Relaxed structures from a DFT study of a C dangling bond (backed by three Si) near the interface of Al2O3 on 4H-SiC(0001)

They can include metastable forms and reference structures, such as a clean host or a free molecule. Learned potentials proposed many of the starting structures, and made any amorphous part.

A reaction's end (Al50C75H5O81Si75, net moment 1 μB), relaxed in r2SCAN:
286
Lattice="11.0974 0 0 -0.4268 11.0892 0 0.2194 0.2714 24.2736" pbc="T T T"
C 8.165 0.788 0.118
C 10.32 3.073 0.219
C 7.298 3.724 0.242
C 4.266 4.438 0.175
C 0.421 8.201 0.206
C 5.57 9.628 0.184
C 0.044 0.083 0.294
C 5.159 1.514 0.314
C 6.446 6.674 0.275
C 3.41 7.512 0.29
C 8.66 8.905 0.266
C 2.575 10.471 0.285
C 2.204 2.331 0.373
C 1.277 5.23 0.376
C 9.453 5.975 0.443
Si 6.471 0.263 0.803
Si 8.612 2.503 0.786
Si 5.574 3.266 0.846
Si 4.711 6.189 0.78
Si 6.872 8.41 0.806
Si 0.451 1.832 0.883
Si 7.713 5.462 0.924
Si 1.684 7.011 0.87
Si 3.909 9.205 0.908
Si 0.86 9.89 0.883
Si 8.987 10.675 0.856
Si 3.477 1.066 0.983
Si 2.622 4.051 0.999
Si 9.902 7.697 0.996
Si 10.695 4.733 1.056
C 6.458 0.296 2.726
C 8.59 2.521 2.724
C 4.721 6.223 2.719
C 6.894 8.44 2.727
C 3.462 1.056 2.828
C 0.482 1.8 2.779
C 5.592 3.27 2.752
C 2.607 4.022 2.847
C 7.723 5.472 2.805
C 1.737 6.964 2.779
C 9.87 7.705 2.85
C 3.879 9.203 2.782
C 0.903 9.921 2.777
C 9.012 10.665 2.757
C 10.708 4.736 2.887
Si 1.746 0.554 3.42
Si 9.861 1.3 3.395
Si 6.882 2.027 3.366
Si 3.9 2.787 3.437
Si 8.988 4.234 3.439
Si 6.007 4.997 3.397
Si 3.032 5.756 3.422
Si 8.15 7.205 3.418
Si 5.173 7.947 3.367
Si 2.175 8.689 3.415
Si 10.289 9.439 3.423
Si 7.306 10.164 3.384
Si 4.334 10.909 3.417
Si 0.901 3.508 3.464
Si 0.049 6.475 3.466
C 1.752 0.554 5.309
C 9.862 1.301 5.297
C 6.875 2.031 5.277
C 3.894 2.777 5.32
C 0.904 3.508 5.34
C 8.999 4.244 5.325
C 6.011 4.996 5.295
C 3.035 5.741 5.315
C 0.049 6.471 5.342
C 8.15 7.211 5.309
C 5.169 7.948 5.278
C 2.18 8.686 5.309
C 10.291 9.439 5.311
C 7.302 10.163 5.285
C 4.319 10.906 5.304
Si 6.452 0.306 5.919
Si 3.462 1.047 5.931
Si 0.473 1.782 5.942
Si 8.573 2.522 5.933
Si 5.606 3.27 5.926
Si 2.613 4.011 5.944
Si 7.721 5.486 5.932
Si 4.743 6.23 5.932
Si 9.859 7.71 5.937
Si 6.87 8.442 5.927
Si 3.891 9.179 5.928
Si 0.902 9.918 5.938
Si 9.005 10.664 5.925
Si 10.712 4.741 5.952
Si 1.756 6.964 5.952
C 6.443 0.301 7.805
C 3.462 1.049 7.814
C 0.477 1.78 7.825
C 8.569 2.523 7.822
C 5.608 3.274 7.813
C 2.614 4.007 7.829
C 10.714 4.74 7.834
C 7.732 5.492 7.814
C 4.745 6.229 7.822
C 1.756 6.955 7.836
C 9.861 7.712 7.813
C 6.867 8.441 7.815
C 3.887 9.18 7.824
C 0.906 9.909 7.822
C 9.004 10.664 7.81
Si 8.138 0.794 8.447
Si 5.174 1.545 8.432
Si 10.281 3.006 8.446
Si 4.325 4.501 8.449
Si 8.574 8.937 8.448
Si 10.72 11.137 8.443
Si 2.189 2.28 8.454
Si 7.31 3.782 8.463
Si 1.327 5.229 8.467
Si 9.436 5.991 8.454
Si 6.456 6.714 8.466
Si 3.463 7.455 8.464
Si 0.471 8.182 8.46
Si 5.593 9.668 8.467
Si 2.608 10.418 8.459
C 8.117 0.787 10.342
C 5.174 1.557 10.304
C 10.269 2.992 10.327
C 4.325 4.494 10.344
C 9.453 6.006 10.325
C 8.569 8.943 10.326
C 10.724 11.122 10.327
C 2.195 2.285 10.363
C 7.319 3.802 10.379
C 1.326 5.21 10.371
C 6.462 6.709 10.353
C 3.453 7.449 10.362
C 0.479 8.169 10.354
C 5.583 9.661 10.374
C 2.607 10.428 10.364
Si 0.472 1.767 10.913
Si 8.552 2.508 10.906
Si 5.618 3.272 10.932
Si 8.994 10.661 10.918
Si 6.402 0.301 10.987
Si 3.485 1.07 10.965
Si 2.621 4.008 10.956
Si 10.688 4.733 10.953
Si 7.783 5.546 11.045
Si 4.76 6.225 10.959
Si 1.748 6.925 10.975
Si 9.854 7.728 10.971
Si 6.87 8.429 11.009
Si 3.875 9.171 10.967
Si 0.904 9.888 10.96
H 0.503 1.72 12.388
O 10.582 4.676 12.537
H 4.726 6.196 12.45
O 6.181 0.358 12.619
O 3.628 1.159 12.643
O 8.432 2.448 12.568
O 5.604 3.201 12.603
O 2.769 4.021 12.637
O 1.827 6.877 12.639
O 9.745 7.903 12.625
O 6.907 8.293 12.608
O 3.755 9.262 12.62
O 0.885 9.692 12.606
O 9.071 10.742 12.553
O 8.002 5.706 12.677
Al 4.248 10.837 13.484
Al 4.007 2.908 13.569
Al 8.112 7.436 13.567
Al 9.351 4.121 13.666
Al 2.004 8.493 13.683
Al 10.165 9.445 13.699
Al 9.567 1.058 13.758
Al 6.901 2.363 13.755
Al 2.549 5.434 13.933
O 10.324 2.635 14.14
O 10.486 11.135 14.415
O 7.963 1.032 14.61
O 5.137 1.951 14.637
O 7.734 3.774 14.595
O 8.694 8.921 14.623
O 2.713 10.155 14.604
O 3.932 4.403 14.731
O 2.876 7.096 14.731
O 0.467 8.761 14.778
O 2.04 1.704 14.876
Al 1.1 11.078 14.875
O 1.262 4.568 14.962
Al 0.706 2.82 15.058
O 9.757 5.242 15.057
O 5.153 10.465 15.137
O 7.618 6.828 15.243
Al 7.932 5.142 15.731
Al 6.689 11.179 15.779
Al 0.132 5.506 15.982
Al 3.822 9.622 16.067
Al 4.742 1.383 16.247
Al 8.148 8.389 16.226
Al 4.44 4.405 16.417
Al 2.839 7.172 16.489
O 10.962 2.398 16.636
O 0.975 6.899 16.634
Al 0.373 8.627 16.604
O 0.591 10.688 16.618
O 6.232 4.394 16.755
O 4.531 8.013 16.816
O 6.401 1.382 16.891
O 2.31 8.892 16.852
O 7.365 10.016 16.902
O 3.469 11.13 17.026
O 4.055 2.782 17.131
O 9.706 8.476 17.15
O 8.873 5.058 17.322
O 3.253 5.543 17.264
Al 0.233 0.95 17.564
O 0.34 4.713 17.636
Al 6.852 2.948 17.68
O 7.287 7.449 17.714
Al 10.036 3.573 17.753
Al 1.921 10.449 17.86
O 8.53 2.621 18.084
Al 5.622 7.784 18.198
O 1.845 1.108 18.383
Al 1.876 5.176 18.41
Al 8.614 6.46 18.369
O 9.657 11.231 18.544
Al 3.287 2.118 18.575
O 0.58 9.067 18.625
Al 7.124 10.313 18.686
O 5.545 9.481 18.89
Al 9.898 9.054 18.974
O 10.632 2.625 19.237
O 2.386 3.562 19.19
O 6.143 3.441 19.329
Al 9.15 1.465 19.402
O 9.816 7.214 19.407
O 2.698 9.994 19.352
O 4.599 1.178 19.476
O 5.334 6.463 19.489
O 7.367 0.811 19.557
O 8.191 9.298 19.608
O 1.693 6.443 19.678
Al 4.31 10.462 19.68
O 8.088 5.506 19.772
Al 1.787 8.415 19.835
Al 6.425 5.101 19.911
Al 1.025 2.829 20.099
Al 5.922 2.04 20.445
O 3.387 8.125 20.616
Al 9.429 6.271 20.916
O 1.518 1.359 21.039
O 10.204 9.686 20.961
Al 4.438 6.882 21.06
O 9.616 1.153 21.2
O 0.724 4.167 21.187
Al 1.514 5.813 21.426
Al 8.508 9.177 21.407
O 4.519 10.316 21.443
Al 11.154 0.255 21.487
O 1.367 9.084 21.522
O 4.424 2.552 21.597
O 3.413 5.476 21.602
O 6.324 5.093 21.73
O 11.017 6.837 21.729
O 8.276 7.392 21.688
O 7.203 2.343 21.787
O 9.294 4.608 21.926
O 5.738 7.848 21.879
Al 3.025 9.33 22.044
O 7.264 10.354 21.97
Al 2.984 1.445 22.124
Al 8.254 0.942 22.375
Al 7.647 3.986 22.476
Al -0.016 8.52 22.52
Al 5.755 9.576 22.494
Al 3.964 4.073 22.6
Al 6.904 6.732 22.582
Al 10.866 4.175 22.716
O 2.752 10.964 23.034
O 0.38 0.357 23.143
O 3.517 8.051 23.139
O 9.351 9.137 23.125
O 2.612 2.824 23.175
O 1.22 5.26 23.222
H 7.941 5.546 23.323
H 5.353 1.777 23.494
H 9.751 6.294 23.629

A reaction's end (Al50C75H5O81Si75, net moment 1 μB), relaxed in HSE06:
286
Lattice="11.0974 0 0 -0.4268 11.0892 0 0.2194 0.2714 24.2736" pbc="T T T"
C 8.16 0.797 0.133
C 10.318 3.071 0.233
C 7.3 3.741 0.222
C 4.271 4.434 0.188
C 6.477 6.655 0.237
C 0.437 8.219 0.199
C 5.565 9.626 0.189
C 0.048 0.096 0.301
C 5.16 1.515 0.329
C 3.42 7.514 0.291
C 8.64 8.947 0.264
C 2.578 10.478 0.287
C 2.204 2.333 0.383
C 1.275 5.232 0.369
C 9.431 5.916 0.472
Si 6.47 0.263 0.815
Si 8.594 2.517 0.803
Si 4.728 6.189 0.779
Si 6.872 8.408 0.806
Si 0.451 1.835 0.905
Si 5.594 3.265 0.856
Si 7.697 5.433 0.939
Si 1.69 7.014 0.869
Si 9.894 7.697 0.936
Si 3.905 9.209 0.919
Si 0.864 9.903 0.891
Si 8.988 10.693 0.875
Si 3.478 1.069 0.998
Si 2.624 4.053 1.009
Si 10.706 4.713 1.082
C 6.458 0.296 2.733
C 8.591 2.522 2.734
C 4.724 6.224 2.715
C 6.892 8.44 2.722
C 3.462 1.057 2.84
C 0.483 1.806 2.795
C 5.592 3.268 2.76
C 7.712 5.468 2.812
C 1.737 6.968 2.776
C 9.865 7.702 2.814
C 3.879 9.205 2.79
C 0.903 9.925 2.781
C 9.015 10.676 2.768
C 2.608 4.025 2.855
C 10.714 4.735 2.905
Si 1.745 0.556 3.428
Si 9.861 1.306 3.407
Si 6.883 2.028 3.373
Si 3.902 2.789 3.443
Si 8.986 4.233 3.443
Si 6.001 4.994 3.404
Si 3.034 5.761 3.42
Si 8.149 7.206 3.406
Si 5.174 7.948 3.367
Si 2.175 8.691 3.415
Si 10.286 9.436 3.412
Si 7.307 10.164 3.383
Si 4.334 10.91 3.423
Si 0.906 3.51 3.478
Si 0.046 6.482 3.457
C 1.751 0.555 5.314
C 9.863 1.304 5.304
C 6.875 2.031 5.28
C 3.894 2.779 5.324
C 0.907 3.51 5.348
C 8.999 4.245 5.326
C 6.009 4.997 5.297
C 3.035 5.744 5.312
C 0.048 6.475 5.334
C 8.151 7.212 5.299
C 5.169 7.949 5.275
C 2.181 8.687 5.307
C 10.29 9.436 5.302
C 7.302 10.163 5.282
C 4.32 10.908 5.307
Si 6.454 0.306 5.917
Si 3.462 1.049 5.93
Si 0.474 1.784 5.945
Si 8.573 2.523 5.933
Si 5.606 3.271 5.926
Si 2.615 4.014 5.945
Si 10.713 4.745 5.948
Si 7.721 5.488 5.926
Si 4.742 6.232 5.93
Si 1.755 6.966 5.947
Si 9.858 7.711 5.929
Si 6.872 8.443 5.919
Si 3.891 9.179 5.925
Si 0.901 9.917 5.932
Si 9.006 10.664 5.92
C 6.444 0.302 7.801
C 3.463 1.05 7.811
C 0.479 1.781 7.825
C 8.569 2.524 7.819
C 5.61 3.275 7.811
C 2.615 4.009 7.828
C 10.715 4.742 7.829
C 7.732 5.494 7.807
C 4.745 6.231 7.817
C 1.756 6.955 7.83
C 9.861 7.713 7.805
C 6.868 8.443 7.806
C 3.886 9.181 7.818
C 0.906 9.909 7.816
C 9.005 10.665 7.804
Si 8.139 0.794 8.441
Si 5.176 1.545 8.426
Si 2.191 2.282 8.45
Si 10.281 3.008 8.438
Si 4.327 4.502 8.443
Si 9.437 5.993 8.445
Si 8.574 8.938 8.438
Si 10.721 11.137 8.435
Si 7.312 3.784 8.458
Si 1.327 5.23 8.463
Si 6.457 6.717 8.455
Si 3.462 7.456 8.455
Si 0.471 8.183 8.451
Si 5.594 9.668 8.458
Si 2.608 10.419 8.452
C 8.116 0.788 10.335
C 5.176 1.558 10.295
C 10.269 2.992 10.315
C 4.329 4.495 10.335
C 9.454 6.008 10.315
C 6.463 6.711 10.337
C 0.48 8.169 10.343
C 8.569 8.944 10.314
C 10.726 11.122 10.316
C 2.197 2.286 10.358
C 7.324 3.806 10.371
C 1.325 5.21 10.367
C 3.453 7.45 10.35
C 5.583 9.661 10.362
C 2.608 10.431 10.356
Si 0.472 1.767 10.898
Si 8.554 2.509 10.896
Si 5.624 3.273 10.917
Si 2.626 4.01 10.945
Si 10.683 4.731 10.941
Si 4.761 6.227 10.942
Si 0.905 9.887 10.95
Si 8.996 10.661 10.903
Si 6.401 0.3 10.976
Si 3.489 1.073 10.957
Si 7.783 5.553 11.033
Si 1.75 6.927 10.965
Si 9.854 7.73 10.957
Si 6.871 8.428 10.995
Si 3.875 9.172 10.953
H 0.497 1.72 12.373
H 4.731 6.201 12.432
O 10.565 4.662 12.522
O 9.075 10.738 12.536
O 6.175 0.351 12.606
O 3.637 1.165 12.634
O 8.44 2.445 12.559
O 5.62 3.197 12.588
O 2.787 4.022 12.625
O 1.833 6.88 12.626
O 9.744 7.905 12.609
O 6.908 8.296 12.592
O 3.754 9.263 12.604
O 0.888 9.689 12.593
O 7.989 5.726 12.659
Al 4.036 2.913 13.546
Al 8.108 7.431 13.548
Al 4.244 10.835 13.469
Al 9.565 1.04 13.747
Al 6.91 2.361 13.746
Al 9.365 4.084 13.664
Al 2.012 8.489 13.665
Al 10.159 9.437 13.681
Al 2.558 5.416 13.93
O 10.332 2.607 14.136
O 10.471 11.113 14.411
O 7.96 1.027 14.597
O 5.149 1.959 14.63
O 7.744 3.771 14.581
O 8.694 8.908 14.609
O 2.72 10.136 14.592
O 3.942 4.39 14.721
O 2.879 7.078 14.718
O 0.477 8.78 14.764
O 2.019 1.652 14.888
Al 1.084 11.029 14.87
O 1.272 4.535 14.952
Al 0.709 2.784 15.06
O 9.773 5.202 15.057
O 5.141 10.483 15.14
O 7.642 6.817 15.237
Al 7.965 5.133 15.719
Al 6.687 11.184 15.775
Al 0.148 5.475 15.972
Al 3.814 9.616 16.061
Al 4.747 1.364 16.232
Al 8.154 8.383 16.214
Al 4.449 4.379 16.406
Al 2.838 7.157 16.475
O 10.961 2.38 16.641
O 0.97 6.885 16.603
Al 0.374 8.614 16.588
O 0.581 10.662 16.62
O 6.233 4.367 16.757
O 4.525 8.01 16.824
O 2.302 8.875 16.832
O 6.403 1.379 16.89
O 7.365 10.014 16.892
O 3.466 11.119 17.023
O 4.054 2.76 17.124
O 9.709 8.469 17.141
O 3.258 5.523 17.243
O 8.884 5.061 17.322
Al 0.237 0.931 17.562
O 0.352 4.693 17.625
Al 6.853 2.942 17.697
O 7.292 7.45 17.71
Al 10.043 3.561 17.752
Al 1.918 10.422 17.854
O 8.535 2.623 18.09
Al 5.629 7.784 18.198
O 1.845 1.076 18.386
Al 1.894 5.142 18.392
Al 8.634 6.473 18.357
O 9.661 11.218 18.543
Al 3.283 2.089 18.562
O 0.581 9.062 18.631
Al 7.126 10.318 18.677
O 5.554 9.479 18.892
Al 9.895 9.071 18.963
O 10.633 2.613 19.242
O 2.382 3.531 19.186
O 2.727 9.943 19.318
Al 9.155 1.453 19.404
O 6.168 3.464 19.366
O 9.808 7.25 19.404
O 7.372 0.818 19.541
O 4.605 1.182 19.48
O 5.364 6.462 19.516
O 1.731 6.404 19.648
O 8.197 9.321 19.616
Al 4.313 10.466 19.67
O 8.137 5.526 19.779
Al 1.78 8.409 19.841
Al 6.482 5.12 19.952
Al 1.024 2.811 20.108
Al 5.92 2.053 20.46
O 3.343 8.089 20.66
Al 9.451 6.312 20.916
O 1.525 1.348 21.045
O 10.206 9.68 20.992
Al 4.436 6.879 21.064
O 9.616 1.132 21.209
O 0.713 4.146 21.202
Al 1.538 5.785 21.396
Al 8.494 9.231 21.417
O 4.485 10.308 21.433
Al 11.16 0.249 21.526
O 1.369 9.152 21.512
O 4.421 2.541 21.622
O 3.439 5.451 21.609
O 0.001 6.842 21.633
O 8.309 7.431 21.737
O 7.216 2.352 21.791
O 6.466 5.159 21.789
O 5.734 7.873 21.855
O 7.206 10.386 21.936
O 9.273 4.712 22.025
Al 3.02 9.326 22.058
Al 2.971 1.432 22.151
Al 8.251 0.939 22.39
Al 7.673 3.967 22.526
Al 0 8.528 22.49
Al 5.724 9.594 22.497
Al 3.945 4.05 22.634
Al 6.899 6.797 22.579
Al 10.869 4.193 22.739
O 9.283 9.375 23.145
O 2.775 10.96 23.065
O 0.436 0.441 23.168
O 2.606 2.814 23.201
O 1.216 5.275 23.228
O 3.547 8.069 23.157
H 9.847 7.513 23.307
H 5.353 1.78 23.509
H 9.649 6.026 23.666

A reaction's end (Al50C75H5O81Si75, net moment 1 μB), relaxed in HSE06:
286
Lattice="11.0974 0 0 -0.4268 11.0892 0 0.2194 0.2714 24.2736" pbc="T T T"
C 8.165 0.793 0.122
C 10.322 3.081 0.223
C 7.301 3.737 0.239
C 4.267 4.445 0.183
C 0.42 8.207 0.209
C 5.571 9.631 0.193
C 0.044 0.088 0.291
C 5.161 1.521 0.322
C 6.449 6.678 0.278
C 3.412 7.521 0.294
C 8.661 8.908 0.263
C 2.576 10.479 0.275
C 2.208 2.337 0.371
C 1.276 5.235 0.368
C 9.451 5.98 0.45
Si 6.472 0.268 0.81
Si 8.615 2.51 0.788
Si 4.714 6.199 0.79
Si 6.875 8.413 0.815
Si 0.454 1.837 0.885
Si 5.575 3.274 0.852
Si 7.714 5.475 0.941
Si 1.685 7.016 0.872
Si 3.907 9.214 0.915
Si 0.862 9.897 0.886
Si 8.988 10.678 0.861
Si 3.477 1.072 0.989
Si 2.621 4.056 1.002
Si 9.902 7.704 1
Si 10.697 4.739 1.06
C 6.459 0.302 2.729
C 8.591 2.527 2.723
C 4.721 6.228 2.723
C 6.896 8.446 2.732
C 3.464 1.061 2.833
C 0.483 1.805 2.78
C 5.595 3.277 2.755
C 7.723 5.477 2.814
C 1.738 6.969 2.78
C 3.88 9.21 2.788
C 0.905 9.927 2.779
C 9.012 10.67 2.759
C 2.607 4.028 2.85
C 10.71 4.742 2.891
C 9.871 7.71 2.854
Si 1.747 0.559 3.421
Si 9.862 1.305 3.394
Si 6.884 2.032 3.366
Si 3.901 2.793 3.438
Si 8.99 4.238 3.44
Si 6.006 5.003 3.401
Si 3.033 5.762 3.424
Si 8.151 7.213 3.422
Si 5.174 7.953 3.369
Si 2.176 8.694 3.416
Si 10.291 9.445 3.423
Si 7.307 10.169 3.386
Si 4.335 10.915 3.419
Si 0.902 3.512 3.465
Si 0.051 6.481 3.467
C 1.753 0.559 5.308
C 9.863 1.306 5.295
C 6.876 2.036 5.274
C 3.896 2.783 5.319
C 0.906 3.513 5.338
C 9.001 4.248 5.324
C 6.012 5.002 5.295
C 3.036 5.746 5.314
C 0.05 6.476 5.341
C 8.151 7.217 5.309
C 5.17 7.954 5.276
C 2.181 8.691 5.308
C 10.292 9.444 5.309
C 7.304 10.169 5.284
C 4.321 10.912 5.304
Si 6.454 0.311 5.916
Si 3.464 1.053 5.927
Si 0.474 1.787 5.939
Si 8.574 2.526 5.929
Si 5.607 3.275 5.922
Si 2.614 4.017 5.942
Si 10.714 4.746 5.949
Si 7.722 5.491 5.928
Si 4.743 6.236 5.929
Si 1.757 6.969 5.95
Si 9.861 7.716 5.933
Si 6.871 8.448 5.923
Si 3.892 9.184 5.925
Si 0.904 9.922 5.934
Si 9.006 10.67 5.921
C 6.444 0.306 7.8
C 3.463 1.054 7.809
C 0.479 1.784 7.821
C 8.57 2.527 7.816
C 5.611 3.278 7.808
C 2.615 4.012 7.825
C 10.716 4.744 7.829
C 7.733 5.496 7.808
C 4.746 6.234 7.816
C 1.757 6.959 7.832
C 9.863 7.717 7.808
C 6.869 8.447 7.808
C 3.888 9.185 7.819
C 0.908 9.914 7.816
C 9.005 10.669 7.805
Si 8.139 0.798 8.441
Si 5.176 1.549 8.424
Si 2.192 2.285 8.448
Si 10.282 3.01 8.437
Si 4.327 4.506 8.441
Si 9.438 5.996 8.446
Si 8.575 8.942 8.439
Si 10.722 11.141 8.435
Si 7.313 3.787 8.457
Si 1.328 5.233 8.463
Si 6.457 6.72 8.455
Si 3.463 7.46 8.457
Si 0.472 8.187 8.453
Si 5.595 9.673 8.46
Si 2.609 10.423 8.453
C 8.116 0.791 10.335
C 5.176 1.562 10.294
C 10.27 2.994 10.314
C 4.329 4.498 10.334
C 9.455 6.011 10.316
C 6.463 6.715 10.337
C 0.481 8.173 10.344
C 8.57 8.947 10.315
C 10.727 11.125 10.316
C 2.198 2.29 10.356
C 7.324 3.808 10.371
C 1.326 5.213 10.368
C 3.454 7.454 10.351
C 5.584 9.665 10.363
C 2.608 10.435 10.356
Si 0.473 1.77 10.898
Si 8.555 2.512 10.897
Si 5.624 3.276 10.917
Si 2.626 4.013 10.945
Si 10.684 4.733 10.941
Si 4.762 6.231 10.942
Si 8.997 10.665 10.904
Si 6.402 0.304 10.977
Si 3.489 1.076 10.957
Si 7.783 5.556 11.033
Si 1.75 6.931 10.966
Si 9.855 7.733 10.958
Si 6.872 8.432 10.995
Si 3.876 9.177 10.954
Si 0.906 9.89 10.952
H 0.499 1.724 12.373
H 4.733 6.203 12.432
O 10.564 4.661 12.522
O 9.076 10.739 12.537
O 6.176 0.359 12.607
O 3.635 1.169 12.633
O 8.44 2.445 12.559
O 5.619 3.201 12.588
O 2.787 4.025 12.625
O 1.832 6.884 12.626
O 9.745 7.907 12.61
O 6.909 8.3 12.592
O 3.756 9.269 12.605
O 0.889 9.69 12.594
O 7.987 5.73 12.658
Al 4.037 2.917 13.546
Al 8.107 7.431 13.549
Al 4.243 10.84 13.472
Al 6.908 2.356 13.744
Al 9.368 4.08 13.667
Al 2.011 8.49 13.668
Al 10.158 9.437 13.684
Al 9.564 1.038 13.751
Al 2.553 5.415 13.934
O 10.333 2.604 14.137
O 10.467 11.11 14.417
O 7.958 1.024 14.598
O 5.145 1.958 14.628
O 7.744 3.767 14.58
O 8.695 8.905 14.612
O 2.718 10.133 14.595
O 3.936 4.391 14.725
O 2.873 7.077 14.72
O 0.478 8.786 14.77
O 2.016 1.646 14.894
Al 1.079 11.022 14.877
O 1.269 4.534 14.956
Al 0.709 2.781 15.065
O 9.773 5.201 15.057
O 5.138 10.486 15.141
O 7.641 6.815 15.235
Al 7.964 5.131 15.716
Al 6.686 11.18 15.777
Al 0.146 5.473 15.979
Al 3.811 9.616 16.062
Al 4.743 1.36 16.23
Al 8.155 8.378 16.217
Al 4.44 4.379 16.412
Al 2.834 7.157 16.477
O 10.959 2.382 16.644
O 0.968 6.886 16.605
Al 0.373 8.615 16.597
O 0.578 10.66 16.629
O 6.226 4.369 16.753
O 4.523 8.01 16.812
O 2.302 8.875 16.845
O 6.4 1.375 16.886
O 7.365 10.008 16.892
O 3.461 11.118 17.026
O 4.049 2.757 17.122
O 9.709 8.462 17.148
O 8.88 5.053 17.318
O 3.249 5.527 17.256
Al 0.231 0.932 17.567
O 0.348 4.698 17.635
Al 6.851 2.937 17.683
O 7.287 7.444 17.704
Al 10.039 3.56 17.756
Al 1.916 10.426 17.863
O 8.53 2.619 18.09
Al 5.623 7.78 18.189
O 1.839 1.08 18.39
Al 1.884 5.153 18.412
Al 8.612 6.453 18.363
O 9.651 11.225 18.544
Al 3.282 2.088 18.564
O 0.581 9.048 18.636
Al 7.134 10.303 18.68
O 5.552 9.472 18.888
Al 9.898 9.034 18.972
O 10.63 2.617 19.245
O 2.383 3.535 19.186
O 6.144 3.436 19.335
O 2.709 9.963 19.343
Al 9.149 1.454 19.402
O 9.809 7.205 19.406
O 7.371 0.8 19.549
O 4.596 1.165 19.483
O 5.337 6.458 19.486
O 8.199 9.293 19.611
O 1.7 6.42 19.677
Al 4.313 10.447 19.682
O 8.088 5.503 19.767
Al 1.787 8.402 19.846
Al 6.429 5.097 19.913
Al 1.023 2.818 20.108
Al 5.912 2.038 20.447
O 3.376 8.104 20.637
Al 9.425 6.267 20.916
O 10.205 9.674 20.983
O 1.515 1.354 21.055
Al 4.444 6.871 21.058
O 9.61 1.137 21.202
O 0.73 4.157 21.2
Al 1.517 5.802 21.425
Al 8.506 9.168 21.415
O 4.513 10.297 21.445
Al 11.147 0.247 21.501
O 1.369 9.08 21.529
O 4.419 2.544 21.606
O 3.419 5.468 21.608
O 6.338 5.087 21.731
O 11.019 6.829 21.726
O 8.277 7.382 21.697
O 7.199 2.329 21.784
O 9.292 4.608 21.926
O 5.739 7.832 21.881
O 7.256 10.34 21.975
Al 2.983 1.443 22.135
Al 3.025 9.32 22.052
Al 8.248 0.927 22.376
Al 7.649 3.967 22.463
Al -0.022 8.519 22.521
Al 5.746 9.557 22.504
Al 3.965 4.068 22.611
Al 6.906 6.723 22.594
Al 10.863 4.19 22.723
O 2.758 10.964 23.049
O 9.339 9.125 23.14
O 0.369 0.345 23.153
O 2.621 2.818 23.193
O 1.222 5.267 23.23
O 3.542 8.073 23.161
H 7.935 5.487 23.36
H 5.355 1.787 23.502
H 9.736 6.298 23.634
